Relaxed structures from a DFT study of these cases:
- an O vacancy with added H near the interface of SiO2 on Si(001) (model 2)
- an O vacancy near the interface of SiO2 on Si(001) (model 2)

They can include metastable forms and reference structures, such as a clean host or a free molecule. Learned potentials proposed many of the starting structures, and made any amorphous part.

A periodic cell (H7O83Si167, charge +1), relaxed in r2SCAN:
257
Lattice="12.1738 0 0 0 12.1738 0 0.0833 -0.0539 29.9199" pbc="T T T"
H 12.113 8.184 0.061
Si 9.055 6.954 0.211
Si 7.017 10.749 0.539
Si 4.086 5.244 0.668
O 7.839 7.941 0.66
Si 0.921 0.41 0.81
O 8.584 5.584 0.935
H 3.508 1.231 1.125
Si 10.042 3.012 1.087
O 3.831 6.794 1.058
Si 11.15 7.759 1.092
O 2.029 11.424 1.141
Si 4.894 1.758 1.22
Si 0.005 4.098 1.22
Si 10.896 11.647 1.256
Si 7.299 8.845 1.936
O 2.965 9.101 1.887
Si 6.131 0.054 2.211
Si 8.715 4.593 2.231
Si 1.115 2.335 2.294
Si 4.718 3.758 2.371
Si 3.517 7.649 2.412
Si 9.902 1.153 2.477
Si 12.034 6.07 2.463
Si 10.975 9.659 2.463
Si 2.495 10.566 2.452
Si 6.719 4.276 3.534
Si 5.567 8 3.5
Si 7.911 0.666 3.632
Si 9.012 9.193 3.618
Si 4.336 11.499 3.611
Si 2.937 3.007 3.677
Si 1.773 6.678 3.704
Si 10.253 5.461 3.82
Si 0.616 10.227 3.825
Si 11.627 1.815 3.87
Si 6.108 6.13 4.895
Si 3.657 1.165 4.972
Si 7.288 2.481 4.988
Si 2.37 4.84 5.048
Si 9.616 7.355 5.041
Si 4.916 9.714 5.009
Si 8.47 10.999 5.013
Si 0.027 12.11 5.126
Si 10.952 3.658 5.154
Si 1.198 8.434 5.165
Si 5.465 1.834 6.346
Si 4.268 5.483 6.305
Si 1.872 0.568 6.413
Si 9.091 3.039 6.423
Si 7.834 6.712 6.403
Si 11.476 7.895 6.429
Si 3.079 9.099 6.396
Si 6.681 10.364 6.397
Si 10.312 11.547 6.399
Si 0.595 4.275 6.482
Si 6.071 0.014 7.732
Si 4.857 3.662 7.712
Si 3.656 7.279 7.737
Si 9.717 1.2 7.761
Si 1.227 2.402 7.766
Si 8.478 4.879 7.76
Si 12.119 6.096 7.811
Si 7.258 8.542 7.766
Si 10.911 9.737 7.777
Si 2.458 10.924 7.768
Si 7.897 0.585 9.105
Si 11.564 1.787 9.118
Si 3.041 3.041 9.113
Si 6.664 4.253 9.117
Si 10.296 5.47 9.149
Si 1.808 6.725 9.112
Si 5.439 7.928 9.123
Si 9.085 9.135 9.128
Si 0.593 10.346 9.107
Si 4.265 11.579 9.113
Si 2.417 4.885 10.444
Si 3.635 1.203 10.491
Si 7.255 2.388 10.454
Si 10.923 3.611 10.46
Si 6.071 6.108 10.459
Si 9.702 7.327 10.484
Si 1.198 8.549 10.493
Si 4.846 9.768 10.484
Si 8.51 10.962 10.503
Si 12.174 12.144 10.513
Si 9.089 2.953 11.791
Si 0.582 4.267 11.785
Si 4.248 5.49 11.8
Si 7.882 6.734 11.834
Si 11.52 7.955 11.846
Si 6.667 10.387 11.841
Si 1.83 0.574 11.887
Si 5.452 1.789 11.859
Si 3.01 9.208 11.85
Si 10.349 11.531 11.889
Si 1.228 2.464 13.14
Si 8.442 4.808 13.053
Si 12.101 6.095 13.127
Si 3.652 7.353 13.104
Si 9.697 1.171 13.232
Si 4.863 3.658 13.155
Si 7.313 8.601 13.203
Si 10.971 9.734 13.327
Si 6.007 12.139 13.274
Si 2.411 10.946 13.363
Si 10.229 5.383 14.406
Si 1.792 6.754 14.373
Si 11.586 1.864 14.475
Si 3.06 3.051 14.502
Si 6.699 4.237 14.506
Si 5.465 7.971 14.481
Si 7.847 0.538 14.601
Si 9.093 9.237 14.684
Si 0.574 10.374 14.797
Si 4.244 11.512 14.77
Si 9.184 7.08 15.625
Si 2.505 4.995 15.688
Si 6.234 6.17 15.747
Si 10.949 3.671 15.842
Si 7.381 2.449 15.874
Si 12.142 0.196 16.019
Si 3.648 1.307 15.972
Si 1.253 8.381 16
Si 4.884 9.577 16.119
Si 8.466 11.016 16.167
O 7.765 6.65 16.346
H 10.424 7.104 16.715
Si 0.555 4.699 17
Si 4.193 6.03 17.022
Si 10.101 0.273 17.236
Si 5.549 1.975 17.221
Si 9.34 2.593 17.214
Si 1.751 1.058 17.342
Si 12.003 6.965 17.272
Si 3.276 8.237 17.328
Si 6.768 9.953 17.552
O 5.279 3.311 18.107
H 2.107 0.021 18.34
O 6.01 0.828 18.27
Si 1.415 3.155 18.539
O 9.14 3.323 18.686
Si 4.28 4.432 18.703
O 11.556 7.438 18.751
O 10.56 9.918 18.75
O 3.012 8.517 18.927
O 2.859 3.72 19.048
Si 5.98 11.578 19.026
O 9.002 7.881 19.268
Si 7.432 8.39 19.327
Si 10.636 11.471 19.267
O 6.4 7.128 19.503
Si 10.505 8.466 19.451
O 4.481 11.332 19.593
O 0.485 2.966 19.84
O 12.13 11.768 19.84
O 4.935 4.976 20.07
Si 8.936 3.072 20.281
O 6.96 11.609 20.312
O 8.039 1.753 20.484
Si 2.999 8.319 20.545
O 9.587 11.732 20.478
Si 5.485 6.381 20.644
H 7.313 9.182 20.568
O 2.365 0.037 20.848
O 11.081 8.663 20.936
Si 8.191 0.222 20.987
O 10.347 2.757 20.986
O 8.25 4.348 21
O 4.194 7.308 20.987
O 1.525 7.84 21.009
Si 3.676 11.265 20.995
Si 0.788 12.106 21.198
Si 11.927 2.732 21.256
O 3.252 9.735 21.256
O 0.233 1.306 21.83
O 11.72 6.362 21.822
Si 0.081 7.883 21.754
O 6.398 5.975 21.92
O 4.606 11.722 22.222
O 0.108 3.846 22.342
Si 7.36 4.72 22.318
O 0.637 10.935 22.27
H 8.131 0.119 22.445
O 6.549 3.381 22.744
Si 12.011 5.29 22.987
O 0.128 8.611 23.203
O 8.265 5.154 23.589
Si 12.219 10.194 23.565
O 1.163 5.796 23.732
Si 4.608 -0.007 23.776
O 4.951 1.562 23.79
O 10.707 10.732 23.781
Si 6.112 2.619 24.111
O 10.817 5.314 24.053
O 3.142 11.878 24.395
Si 9.439 4.759 24.641
O 5.716 11.385 24.634
O 9.591 3.147 24.747
O 7.356 1.832 24.802
O 8.209 10.624 24.772
O 0.957 10.497 24.871
O 3.251 5.187 25.007
O 5.613 6.34 24.957
O 6.323 8.866 24.956
Si 9.73 11.075 25.029
O 5.521 3.731 25.11
O 9.678 0.515 25.243
Si 1.671 5.394 25.2
Si 8.848 1.893 25.445
Si 6.732 10.376 25.357
Si 4.755 5.082 25.508
Si 2.385 10.966 25.489
O 0.977 3.973 25.605
Si 6.046 7.589 25.888
O 3.3 9.692 25.884
O 9.191 5.431 26.091
O 1.311 6.609 26.212
O 10.313 10.153 26.218
O 2.911 2.462 26.568
O 7.376 7.234 26.733
O 0.446 1.55 26.81
Si 1.37 2.906 26.769
O 4.851 7.899 26.932
O 2.153 11.758 26.876
O 8.746 2.217 27.022
O 6.677 10.529 26.987
O 4.731 5.159 27.123
H 3.613 2.641 27.202
Si 8.272 6.012 27.289
Si 3.727 8.989 27.29
O 12.022 8.491 27.497
Si 1.099 7.424 27.599
Si 11.131 9.861 27.57
Si 0.9 0.226 27.663
O 7.302 4.805 27.787
O 12.007 11.2 27.844
O 2.427 8.293 27.949
O 5.422 2.914 28.089
O 1.116 3.689 28.145
Si 5.764 4.506 28.166
O 5.498 0.29 28.261
O 4.414 10.052 28.315
Si 5.828 10.864 28.356
O 9.275 0.146 28.492
Si 8.862 1.713 28.537
O 9.152 6.588 28.527
O 0.912 6.275 28.744
O 10.004 9.78 28.759
Si 5.853 1.668 29.044
O 1.264 0.741 29.161
O 7.446 1.809 29.307
Si 1.296 4.78 29.299
O 9.863 2.646 29.397
O 5.477 5.126 29.622
Si 9.385 11.087 29.578
O 2.868 4.703 29.75

A periodic cell (H7O83Si167, charge -1), relaxed in r2SCAN:
257
Lattice="12.1738 0 0 0 12.1738 0 0.0833 -0.0539 29.9199" pbc="T T T"
H 12.112 8.169 0.052
Si 9.062 6.939 0.206
Si 7.027 10.737 0.538
Si 4.095 5.233 0.663
O 7.844 7.924 0.656
Si 0.929 0.401 0.811
O 8.594 5.564 0.921
H 3.52 1.222 1.107
Si 10.05 3 1.09
O 3.837 6.783 1.051
Si 11.155 7.747 1.09
O 2.037 11.413 1.136
Si 4.906 1.748 1.216
Si 0.013 4.089 1.221
Si 10.904 11.637 1.257
Si 7.307 8.831 1.937
O 2.973 9.091 1.877
Si 6.138 0.042 2.212
Si 8.723 4.584 2.231
Si 1.123 2.326 2.296
Si 4.728 3.748 2.367
Si 3.525 7.64 2.409
Si 9.909 1.142 2.478
Si 12.043 6.061 2.463
Si 10.982 9.648 2.463
Si 2.502 10.555 2.451
Si 6.727 4.269 3.535
Si 5.573 7.991 3.499
Si 7.917 0.657 3.636
Si 9.019 9.184 3.619
Si 4.34 11.489 3.613
Si 2.946 2.999 3.679
Si 1.782 6.671 3.704
Si 10.259 5.455 3.82
Si 0.624 10.218 3.826
Si 11.634 1.806 3.873
Si 6.115 6.122 4.898
Si 3.664 1.157 4.976
Si 7.293 2.474 4.993
Si 2.377 4.834 5.05
Si 9.623 7.346 5.044
Si 4.923 9.705 5.012
Si 8.477 10.99 5.018
Si 0.034 12.102 5.13
Si 10.956 3.651 5.157
Si 1.204 8.425 5.167
Si 4.274 5.476 6.31
Si 1.879 0.56 6.42
Si 5.469 1.828 6.354
Si 9.097 3.033 6.429
Si 7.84 6.704 6.407
Si 11.482 7.889 6.434
Si 3.085 9.089 6.4
Si 6.687 10.355 6.402
Si 10.319 11.541 6.407
Si 0.601 4.27 6.484
Si 6.079 0.007 7.737
Si 4.858 3.658 7.723
Si 3.662 7.272 7.745
Si 9.724 1.195 7.769
Si 1.232 2.399 7.771
Si 8.483 4.873 7.768
Si 12.123 6.09 7.816
Si 7.265 8.534 7.774
Si 10.916 9.73 7.785
Si 2.463 10.913 7.774
Si 7.903 0.58 9.113
Si 11.57 1.789 9.127
Si 3.038 3.043 9.127
Si 6.667 4.25 9.126
Si 1.812 6.721 9.119
Si 5.446 7.921 9.131
Si 9.091 9.126 9.139
Si 0.598 10.336 9.118
Si 4.272 11.567 9.116
Si 10.3 5.468 9.159
Si 3.638 1.194 10.487
Si 7.266 2.386 10.461
Si 10.926 3.612 10.475
Si 2.402 4.886 10.467
Si 6.08 6.104 10.473
Si 9.709 7.32 10.502
Si 1.2 8.538 10.507
Si 4.86 9.763 10.495
Si 8.518 10.956 10.51
Si 12.179 12.143 10.518
Si 5.453 1.778 11.85
Si 9.089 2.969 11.807
Si 0.56 4.295 11.824
Si 4.247 5.495 11.805
Si 1.838 0.572 11.892
Si 7.888 6.725 11.854
Si 11.527 7.944 11.87
Si 3.02 9.202 11.855
Si 6.686 10.365 11.858
Si 10.36 11.525 11.894
Si 1.222 2.464 13.137
Si 4.853 3.644 13.136
Si 8.467 4.816 13.091
Si 3.653 7.354 13.124
Si 9.7 1.17 13.223
Si 12.042 6.097 13.205
Si 7.361 8.596 13.23
Si 10.981 9.735 13.333
Si 6.019 12.133 13.27
Si 2.418 10.941 13.368
Si 1.778 6.775 14.388
Si 11.578 1.869 14.469
Si 3.051 3.065 14.493
Si 6.683 4.221 14.474
Si 10.14 5.492 14.541
Si 5.494 7.955 14.479
Si 7.857 0.528 14.602
Si 9.168 9.137 14.708
Si 0.603 10.336 14.807
Si 4.261 11.5 14.767
Si 2.475 5.003 15.689
Si 6.266 6.141 15.733
Si 10.965 3.694 15.808
Si 3.646 1.309 15.945
Si 7.382 2.45 15.858
Si 12.152 0.187 15.988
Si 9.33 7.188 16.07
Si 1.226 8.349 16.063
Si 4.916 9.562 16.12
Si 8.516 10.98 16.12
O 7.752 6.513 16.342
Si 0.502 4.821 16.983
Si 4.195 6.03 16.982
Si 11.652 7.035 17.074
Si 10.106 0.281 17.201
Si 5.542 1.978 17.197
Si 9.362 2.606 17.17
Si 1.733 1.11 17.302
Si 3.281 8.241 17.293
H 9.168 7.94 17.371
Si 6.816 9.94 17.533
O 5.253 3.303 18.094
H 2.093 0.104 18.332
O 5.992 0.833 18.256
Si 1.373 3.235 18.451
O 9.159 3.322 18.662
Si 4.253 4.438 18.668
O 11.333 7.434 18.659
O 10.468 9.952 18.759
O 3.075 8.521 18.913
O 2.826 3.739 19.018
Si 6.009 11.569 18.981
Si 10.629 11.497 19.245
Si 7.318 8.424 19.406
O 6.408 7.053 19.476
Si 10.432 8.497 19.465
O 4.519 11.302 19.584
O 8.888 8.061 19.712
O 0.448 2.999 19.764
O 12.139 11.745 19.822
O 4.899 4.945 20.066
Si 8.947 3.085 20.247
O 6.996 11.624 20.27
O 8.019 1.792 20.478
Si 3.04 8.304 20.515
O 9.626 11.82 20.49
Si 5.483 6.342 20.617
H 6.857 9.195 20.583
O 2.389 0.023 20.819
O 11.196 8.727 20.877
Si 8.198 0.258 20.96
O 10.343 2.76 20.985
O 8.272 4.363 20.984
O 4.227 7.302 20.994
O 1.581 7.79 20.992
Si 3.694 11.243 20.965
Si 11.935 2.754 21.188
Si 0.808 12.121 21.155
O 3.257 9.721 21.251
Si 0.13 7.9 21.702
O 0.274 1.34 21.767
O 11.716 6.399 21.816
O 6.381 5.938 21.915
O 4.611 11.704 22.211
O 0.118 3.869 22.286
Si 7.373 4.71 22.293
O 0.66 10.996 22.283
H 8.113 0.149 22.419
O 6.587 3.355 22.735
Si 12.014 5.3 22.946
O 0.193 8.627 23.164
Si 0.074 10.2 23.537
O 8.264 5.146 23.582
O 1.162 5.784 23.721
Si 4.62 -0.021 23.755
O 4.97 1.548 23.78
O 10.724 10.706 23.777
O 10.827 5.299 24.029
Si 6.131 2.606 24.094
O 3.16 11.878 24.399
Si 9.448 4.75 24.617
O 5.726 11.373 24.625
O 9.6 3.138 24.738
O 7.362 1.821 24.816
O 8.222 10.611 24.769
O 5.611 6.334 24.946
O 0.967 10.495 24.867
O 3.252 5.172 25.001
O 6.334 8.856 24.952
Si 9.745 11.061 25.013
O 5.527 3.722 25.087
O 9.691 0.503 25.232
Si 1.669 5.381 25.183
Si 6.743 10.368 25.346
Si 8.863 1.882 25.435
Si 4.76 5.069 25.489
Si 2.395 10.961 25.479
O 0.983 3.959 25.601
Si 6.052 7.577 25.877
O 3.311 9.685 25.877
O 9.204 5.419 26.077
O 1.314 6.594 26.203
O 10.32 10.147 26.216
O 2.917 2.447 26.576
O 7.383 7.216 26.72
O 0.457 1.537 26.808
Si 1.377 2.897 26.767
O 4.861 7.889 26.926
O 2.166 11.745 26.874
O 8.778 2.206 27.015
O 6.686 10.519 26.979
O 4.74 5.143 27.106
H 3.624 2.648 27.199
Si 8.283 5.996 27.275
Si 3.737 8.981 27.28
O 12.031 8.48 27.489
Si 1.106 7.411 27.589
Si 11.139 9.852 27.565
Si 0.913 0.213 27.661
O 7.31 4.79 27.774
O 12.02 11.188 27.84
O 2.436 8.281 27.936
O 5.428 2.903 28.082
O 1.118 3.68 28.142
Si 5.771 4.494 28.154
O 5.508 0.279 28.256
O 4.425 10.041 28.308
Si 5.842 10.852 28.352
O 9.287 0.135 28.49
Si 8.878 1.703 28.531
O 9.156 6.575 28.517
O 0.922 6.265 28.736
O 10.014 9.771 28.755
Si 5.862 1.657 29.041
O 1.274 0.729 29.158
O 7.457 1.803 29.29
Si 1.302 4.77 29.3
O 9.874 2.636 29.396
O 5.481 5.12 29.606
Si 9.396 11.076 29.579
O 2.877 4.694 29.739

A periodic cell (H7O83Si167, net moment 1 μB), relaxed in r2SCAN:
257
Lattice="12.1738 0 0 0 12.1738 0 0.0833 -0.0539 29.9199" pbc="T T T"
H 12.117 8.181 0.054
Si 9.061 6.949 0.202
Si 7.02 10.747 0.538
Si 4.096 5.247 0.665
O 7.845 7.934 0.656
Si 0.928 0.408 0.807
O 8.596 5.576 0.924
H 3.515 1.233 1.12
Si 10.05 3.009 1.086
O 3.849 6.799 1.054
Si 11.156 7.756 1.087
O 2.037 11.422 1.136
Si 4.901 1.76 1.218
Si 0.013 4.096 1.217
Si 10.903 11.644 1.252
Si 7.308 8.842 1.934
O 2.977 9.102 1.882
Si 6.138 0.055 2.209
Si 8.725 4.592 2.229
Si 1.126 2.334 2.292
Si 4.729 3.76 2.368
Si 3.53 7.651 2.411
Si 9.914 1.15 2.476
Si 12.045 6.068 2.46
Si 10.985 9.656 2.46
Si 2.504 10.567 2.451
Si 6.73 4.277 3.532
Si 5.579 8.003 3.501
Si 7.922 0.664 3.629
Si 9.022 9.191 3.616
Si 4.343 11.501 3.611
Si 2.948 3.008 3.677
Si 1.785 6.679 3.702
Si 10.263 5.46 3.819
Si 0.626 10.226 3.824
Si 11.639 1.813 3.87
Si 6.121 6.131 4.894
Si 3.669 1.168 4.974
Si 7.303 2.48 4.985
Si 2.383 4.842 5.048
Si 9.629 7.353 5.041
Si 4.93 9.719 5.011
Si 8.482 10.998 5.012
Si 0.04 12.109 5.129
Si 10.963 3.656 5.155
Si 1.21 8.434 5.165
Si 5.483 1.833 6.345
Si 4.283 5.485 6.305
Si 1.886 0.569 6.418
Si 9.103 3.036 6.427
Si 7.847 6.711 6.404
Si 11.488 7.894 6.431
Si 3.093 9.101 6.396
Si 6.695 10.367 6.401
Si 10.322 11.547 6.401
Si 0.607 4.275 6.483
Si 6.09 0.018 7.74
Si 4.88 3.663 7.708
Si 3.673 7.282 7.738
Si 9.726 1.196 7.769
Si 1.239 2.406 7.772
Si 8.492 4.879 7.762
Si 12.133 6.095 7.814
Si 7.271 8.542 7.767
Si 10.921 9.736 7.778
Si 2.479 10.925 7.772
Si 7.909 0.586 9.125
Si 11.57 1.792 9.125
Si 3.068 3.039 9.104
Si 6.681 4.255 9.124
Si 1.827 6.725 9.11
Si 5.455 7.928 9.129
Si 9.095 9.135 9.131
Si 0.606 10.348 9.101
Si 4.29 11.571 9.123
Si 10.309 5.472 9.153
Si 2.453 4.882 10.434
Si 3.654 1.202 10.487
Si 7.273 2.397 10.473
Si 10.927 3.616 10.473
Si 6.093 6.111 10.466
Si 9.713 7.329 10.488
Si 1.214 8.553 10.486
Si 4.876 9.762 10.504
Si 8.515 10.952 10.519
Si 12.183 12.143 10.511
Si 9.091 2.985 11.831
Si 0.618 4.263 11.757
Si 4.274 5.495 11.808
Si 7.897 6.742 11.85
Si 11.537 7.965 11.835
Si 3.025 9.205 11.848
Si 1.846 0.57 11.875
Si 5.464 1.786 11.866
Si 6.698 10.35 11.891
Si 10.358 11.531 11.888
Si 1.238 2.458 13.122
Si 8.46 4.853 13.109
Si 12.148 6.091 13.077
Si 3.69 7.364 13.113
Si 9.705 1.172 13.231
Si 4.891 3.662 13.165
Si 7.373 8.57 13.277
Si 10.985 9.741 13.325
Si 6.021 12.132 13.28
Si 2.425 10.948 13.352
Si 10.307 5.416 14.38
Si 1.808 6.774 14.352
Si 11.596 1.859 14.465
Si 3.061 3.057 14.485
Si 6.704 4.263 14.55
Si 5.5 7.946 14.523
Si 7.859 0.53 14.609
Si 9.188 9.146 14.745
Si 0.6 10.365 14.782
Si 4.252 11.504 14.769
Si 2.365 4.96 15.661
Si 10.941 3.664 15.807
Si 5.95 6.081 15.803
Si 7.364 2.441 15.885
Si 9.82 7.13 15.862
Si 12.149 0.188 15.998
Si 3.631 1.305 15.951
Si 1.271 8.391 15.998
Si 4.9 9.573 16.129
Si 8.513 10.993 16.151
O 8.622 6.517 16.854
Si 0.456 4.764 16.992
Si 3.972 6.004 17.003
Si 11.83 7.055 17.094
Si 10.106 0.296 17.216
Si 5.509 1.988 17.209
Si 9.334 2.614 17.186
Si 1.728 1.097 17.318
Si 3.255 8.27 17.306
Si 6.782 9.982 17.541
H 8.739 6.674 17.801
O 5.205 3.331 18.074
H 2.09 0.087 18.344
O 5.946 0.86 18.293
Si 1.352 3.205 18.491
O 11.444 7.478 18.645
O 9.168 3.347 18.672
Si 4.2 4.439 18.686
O 10.438 9.952 18.769
O 3.014 8.545 18.918
Si 5.969 11.595 19.012
O 2.794 3.716 19.077
O 8.926 7.892 19.336
Si 10.604 11.502 19.257
Si 7.363 8.448 19.361
Si 10.451 8.479 19.422
O 6.355 7.164 19.522
O 4.481 11.297 19.593
O 0.4 2.965 19.78
O 12.114 11.73 19.83
O 4.9 4.985 20.037
Si 8.923 3.104 20.256
O 6.952 11.642 20.302
O 7.997 1.803 20.451
Si 2.974 8.324 20.524
O 9.585 11.818 20.486
Si 5.44 6.382 20.633
H 7.231 9.227 20.608
O 2.355 0.032 20.832
O 11.062 8.661 20.9
Si 8.169 0.279 20.969
O 10.305 2.78 21.019
O 8.228 4.383 20.971
O 4.149 7.3 20.994
O 1.498 7.84 20.976
Si 3.66 11.252 20.982
Si 11.898 2.739 21.218
Si 0.776 12.107 21.172
O 3.223 9.729 21.264
Si 12.231 7.886 21.716
O 0.216 1.314 21.786
O 11.699 6.364 21.807
O 6.348 5.962 21.914
O 4.589 11.714 22.214
O 0.117 3.849 22.304
Si 7.34 4.728 22.296
O 0.633 10.959 22.274
H 8.099 0.191 22.429
O 6.559 3.371 22.735
Si 12.003 5.284 22.958
O 0.11 8.615 23.169
Si 12.212 10.193 23.547
O 8.249 5.167 23.568
O 1.148 5.792 23.719
Si 4.596 -0.01 23.762
O 4.944 1.559 23.776
O 10.7 10.731 23.778
O 10.809 5.296 24.028
Si 6.105 2.617 24.098
O 3.133 11.88 24.391
Si 9.423 4.761 24.615
O 5.704 11.384 24.627
O 9.564 3.15 24.732
O 7.336 1.829 24.814
O 8.2 10.625 24.765
O 0.952 10.479 24.86
O 3.24 5.196 24.999
O 5.606 6.342 24.953
O 6.315 8.867 24.951
Si 9.721 11.076 25.02
O 5.504 3.733 25.088
O 9.666 0.517 25.236
Si 1.658 5.396 25.186
Si 6.723 10.378 25.348
Si 8.835 1.894 25.438
Si 4.745 5.083 25.495
Si 2.376 10.96 25.477
O 0.972 3.973 25.601
Si 6.04 7.59 25.882
O 3.299 9.691 25.876
O 9.183 5.438 26.069
O 1.297 6.612 26.198
O 10.302 10.157 26.214
O 2.911 2.455 26.55
O 7.372 7.237 26.726
O 0.447 1.552 26.808
Si 1.374 2.906 26.762
O 4.847 7.898 26.929
O 2.144 11.75 26.865
O 8.754 2.22 27.017
O 6.671 10.529 26.979
O 4.723 5.152 27.112
H 3.618 2.636 27.181
Si 8.269 6.012 27.274
Si 3.723 8.99 27.283
O 12.015 8.492 27.489
Si 1.091 7.424 27.588
Si 11.123 9.863 27.564
Si 0.897 0.224 27.658
O 7.297 4.803 27.766
O 12 11.202 27.836
O 2.421 8.293 27.937
O 5.421 2.911 28.079
O 1.135 3.687 28.14
Si 5.76 4.503 28.153
O 5.499 0.289 28.259
O 4.411 10.052 28.308
Si 5.828 10.862 28.353
O 9.275 0.146 28.489
Si 8.866 1.714 28.532
O 9.149 6.582 28.515
O 0.91 6.272 28.731
O 10 9.78 28.755
Si 5.854 1.668 29.041
O 1.269 0.734 29.154
O 7.448 1.814 29.297
Si 1.301 4.781 29.296
O 9.867 2.645 29.394
O 5.48 5.126 29.608
Si 9.386 11.088 29.578
O 2.873 4.715 29.749
